Relaxed crystal structures

Ca2La2In2N (I41/amd), relaxed in HSE06:
{"group": "I4_1/amd", "origin": 2, "cell": {"a": 5.121, "c": 28.182}, "sites": [["Ca", "8e", 0, 0.25, 0.7892], ["La", "8e", 0, 0.25, 0.1266], ["In", "8e", 0, 0.25, 0.2886], ["N", "4a", 0, 0.75, 0.125]]}

La2InTe (Cmcm), relaxed in HSE06:
{"group": "Cmcm", "cell": {"a": 4.732, "b": 25.041, "c": 4.521}, "sites": [["La", "4c", 0, 0.0648, 0.25], ["La", "4c", 0, 0.3207, 0.25], ["In", "4c", 0, 0.46, 0.25], ["Te", "4c", 0, 0.1919, 0.25]]}

La2CuInS5 (Pnma), relaxed in HSE06:
{"group": "Pnma", "cell": {"a": 11.548, "b": 3.96, "c": 16.923}, "sites": [["La", "4c", 0.0211, 0.25, 0.1794], ["La", "4c", 0.3649, 0.25, 0.0922], ["Cu", "4c", 0.4094, 0.25, 0.4972], ["In", "4c", 0.3041, 0.25, 0.86], ["S", "4c", 0.0121, 0.25, 0.6935], ["S", "4c", 0.1006, 0.25, 0.9245], ["S", "4c", 0.1137, 0.25, 0.4616], ["S", "4c", 0.2592, 0.25, 0.2724], ["S", "4c", 0.317, 0.25, 0.6159]]}

La2InN (Cmcm), relaxed in HSE06:
{"group": "Cmcm", "cell": {"a": 3.715, "b": 20.383, "c": 5.14}, "sites": [["La", "4c", 0, 0.1128, 0.25], ["La", "4c", 0, 0.2893, 0.25], ["In", "4c", 0, 0.4588, 0.25], ["N", "4c", 0, 0.6979, 0.25]]}

Ca2La2In2N (I4/mmm), relaxed in HSE06:
{"group": "I4/mmm", "cell": {"a": 5.073, "c": 16.394}, "sites": [["N", "2a", 0, 0, 0], ["La", "4c", 0, 0.5, 0], ["Ca", "4e", 0, 0, 0.1649], ["In", "4e", 0, 0, 0.367]]}
